Relaxed crystal structures

LuP3O9 (Cc), relaxed in r2SCAN+rVV10:
{"group": "Cc", "cell": {"a": 13.939, "b": 6.648, "c": 9.906, "beta": 128.02}, "sites": [["Lu", "4a", 0, 0.2313, 0], ["P", "4a", 0.1503, 0.4152, 0.8332], ["P", "4a", 0.2578, 0.0798, 0.7759], ["P", "4a", 0.3502, 0.3931, 0.666], ["O", "4a", 0.063, 0.3233, 0.8543], ["O", "4a", 0.101, 0.4909, 0.1658], ["O", "4a", 0.1333, -0.0191, 0.1243], ["O", "4a", 0.2279, 0.4181, 0.4759], ["O", "4a", 0.2519, 0.2531, 0.8823], ["O", "4a", 0.3274, 0.1795, 0.712], ["O", "4a", 0.3404, 0.0771, 0.4009], ["O", "4a", 0.358, 0.4501, 0.2798], ["O", "4a", 0.4562, 0.3747, 0.6657]]}

AsPO5 (P212121), relaxed in r2SCAN+rVV10:
{"group": "P2_12_12_1", "cell": {"a": 4.541, "b": 8.115, "c": 8.467}, "sites": [["As", "4a", 0.1222, 0.1498, 0.4018], ["P", "4a", 0.1097, 0.5338, 0.7824], ["O", "4a", 0.0437, 0.5024, 0.9594], ["O", "4a", 0.0823, 0.8227, 0.0363], ["O", "4a", 0.164, 0.5997, 0.2446], ["O", "4a", 0.17, 0.0235, 0.8197], ["O", "4a", 0.2155, 0.7117, 0.7507]]}

Lu6WO12 (R-3), relaxed in r2SCAN+rVV10:
{"group": "R-3", "cell": {"a": 9.598, "c": 9.115}, "sites": [["Lu", "18f", 0.0404, 0.2545, 0.6425], ["W", "3a", 0, 0, 0], ["O", "18f", 0.0307, 0.2211, 0.3982], ["O", "18f", 0.0359, 0.1844, 0.8855]]}

LuMoO4 (C2/c), relaxed in r2SCAN+rVV10:
{"group": "C2/c", "cell": {"a": 6.869, "b": 10.817, "c": 5.019, "beta": 131.3}, "sites": [["Lu", "4e", 0, 0.1313, 0.25], ["Mo", "4e", 0, 0.6012, 0.25], ["O", "8f", 0.1485, 0.2919, 0.6411], ["O", "8f", 0.2473, 0.4667, 0.2115]]}

LuMoO4 (P-1), relaxed in r2SCAN+rVV10:
{"group": "P-1", "cell": {"a": 5.108, "b": 5.482, "c": 5.465, "alpha": 98.23, "beta": 100.98, "gamma": 87.06}, "sites": [["Lu", "2i", 0.533, 0.7003, 0.2986], ["Mo", "2i", 0.0245, 0.1703, 0.1948], ["O", "2i", 0.1982, 0.1466, 0.9185], ["O", "2i", 0.2374, 0.9847, 0.4248], ["O", "2i", 0.2421, 0.4438, 0.3666], ["O", "2i", 0.7179, 0.3473, 0.1079]]}

ScMoO4 (P-1), no spin, relaxed in r2SCAN+rVV10:
{"group": "P-1", "cell": {"a": 4.808, "b": 5.58, "c": 5.105, "alpha": 91.71, "beta": 94.65, "gamma": 88.63}, "sites": [["Sc", "2i", 0.4902, 0.6609, 0.2679], ["Mo", "2i", 0.0168, 0.139, 0.2169], ["O", "2i", 0.2475, 0.1289, 0.9278], ["O", "2i", 0.2022, 0.8908, 0.4222], ["O", "2i", 0.2705, 0.3733, 0.3918], ["O", "2i", 0.7487, 0.3602, 0.1082]]}

SbO(PO4) (C2/c), relaxed in r2SCAN+rVV10:
{"group": "C2/c", "cell": {"a": 6.743, "b": 8.065, "c": 7.031, "beta": 115.79}, "sites": [["Sb", "4a", 0, 0, 0], ["P", "4e", 0, 0.3317, 0.25], ["O", "4e", 0, 0.9068, 0.25], ["O", "8f", 0.0958, 0.2227, 0.1306], ["O", "8f", 0.1823, 0.4418, 0.4071]]}
